Relaxed structures: Fm-3m Ag(111) on F-43m ZnS(111)A

7 cells of Ag(111) on 4 of ZnS(111)A, with [12-3] along [10-1]; the film is strained by −0.6% and −0.6% in the plane and +0.6% along its normal. The learned potential PET-MAD placed the film on the substrate, for up to three pairs of terminations. DFT then relaxed up to 6 Å on each side of the interface, with the rest of the substrate held and the rest of the film rigid, and the same atoms of each slab alone.

The interface (Ag35S32Zn32), relaxed in r2SCAN+rVV10:
99
Lattice="7.595 0 0 -3.7975 6.5775 0 0 0 48" pbc="T T F"
S 1.9 1.062 6.513
S -0.032 4.409 6.516
S 3.834 4.409 6.514
Zn 0.385 2.419 7.448
Zn 3.415 2.419 7.445
Zn 1.9 5.043 7.446
Zn -1.897 5.488 7.388
S -0.017 2.185 9.711
S 3.81 2.186 9.71
S -1.898 5.483 9.733
S 1.898 5.5 9.71
Zn -1.901 3.311 10.49
Zn 1.896 3.291 10.502
Zn -3.78 6.568 10.49
Zn -0.018 6.57 10.489
S 0 0 12.819
S 3.798 0 12.819
S -1.899 3.289 12.819
S 1.899 3.289 12.819
Zn 1.899 1.096 13.594
Zn 5.696 1.096 13.594
Zn 0 4.385 13.594
Zn 3.797 4.385 13.594
S 1.899 1.096 15.919
S 5.696 1.096 15.919
S 0 4.385 15.919
S 3.797 4.385 15.919
Zn 0 2.192 16.695
Zn 3.797 2.192 16.695
Zn -1.899 5.481 16.695
Zn 1.899 5.481 16.695
S 0 2.192 19.02
S 3.797 2.192 19.02
S -1.899 5.481 19.02
S 1.899 5.481 19.02
Zn 0 0 19.795
Zn 3.798 0 19.795
Zn -1.899 3.289 19.795
Zn 1.899 3.289 19.795
S 0 0 22.121
S 3.798 0 22.121
S -1.899 3.289 22.121
S 1.899 3.289 22.121
Zn 1.899 1.096 22.896
Zn 5.696 1.096 22.896
Zn 0 4.385 22.896
Zn 3.797 4.385 22.896
S 1.899 1.095 25.233
S 5.691 1.056 25.213
S 0.037 4.397 25.213
S 3.768 4.407 25.213
Zn -0.033 2.203 25.948
Zn 3.826 2.214 25.948
Zn -1.892 5.444 25.948
Zn 1.899 5.479 26.131
S -0.141 2.25 28.251
S 3.92 2.283 28.251
S -1.878 5.328 28.251
S 1.899 5.479 28.539
Zn 0.144 0.058 28.959
Zn 3.675 0.092 28.963
Zn 1.881 3.132 28.958
Zn -1.9 3.29 29.596
S 1.898 1.096 30.464
Ag 6.237 1.769 31.904
Ag 4.092 3.581 31.903
Ag -0.863 4.529 31.903
Ag 1.891 5.481 31.994
Ag 3.659 0.722 32.133
Ag 1.329 2.818 32.124
Ag -3.12 6.336 32.125
Ag 5.191 0.485 34.393
Ag 0.263 1.423 34.406
Ag 2.988 2.348 34.403
Ag 5.69 3.289 34.372
Ag 0.773 4.255 34.396
Ag 3.514 5.128 34.391
Ag -1.368 6.102 34.407
Ag 6.778 0.169 36.755
Ag 1.896 1.109 36.755
Ag 4.608 2.049 36.755
Ag -0.274 2.988 36.755
Ag 2.438 3.928 36.755
Ag -2.444 4.868 36.755
Ag 0.268 5.807 36.755
Ag 3.525 0.792 39.117
Ag 6.237 1.731 39.117
Ag 1.355 2.671 39.117
Ag 4.067 3.611 39.117
Ag -0.815 4.55 39.117
Ag 1.897 5.49 39.117
Ag -2.985 6.429 39.117
Ag 5.152 0.481 41.489
Ag 0.27 1.421 41.489
Ag 2.982 2.36 41.489
Ag -1.9 3.3 41.489
Ag 0.812 4.24 41.489
Ag 3.525 5.179 41.489
Ag -1.358 6.119 41.489

The strained slab of Fm-3m Ag(111) alone (Ag35), relaxed in r2SCAN+rVV10:
35
Lattice="7.595 0 0 -3.7975 6.5775 0 0 0 23.04" pbc="T T F"
Ag 3.52 0.788 6.787
Ag 6.232 1.728 6.785
Ag 1.35 2.668 6.787
Ag 4.062 3.607 6.785
Ag -0.82 4.547 6.785
Ag 1.892 5.487 6.783
Ag -2.991 6.427 6.787
Ag 5.153 0.473 9.161
Ag 0.268 1.413 9.163
Ag 2.981 2.353 9.163
Ag 5.693 3.292 9.162
Ag 0.81 4.234 9.161
Ag 3.522 5.17 9.161
Ag -1.359 6.111 9.164
Ag 6.78 0.16 11.522
Ag 1.898 1.1 11.522
Ag 4.61 2.039 11.522
Ag -0.272 2.979 11.522
Ag 2.44 3.919 11.522
Ag -2.442 4.858 11.522
Ag 0.27 5.798 11.522
Ag 3.527 0.782 13.884
Ag 6.239 1.722 13.884
Ag 1.357 2.662 13.884
Ag 4.069 3.601 13.884
Ag -0.813 4.541 13.884
Ag 1.899 5.481 13.884
Ag -2.983 6.42 13.884
Ag 5.154 0.472 16.256
Ag 0.272 1.411 16.256
Ag 2.984 2.351 16.256
Ag -1.898 3.291 16.256
Ag 0.814 4.23 16.256
Ag 3.527 5.17 16.256
Ag -1.356 6.109 16.256
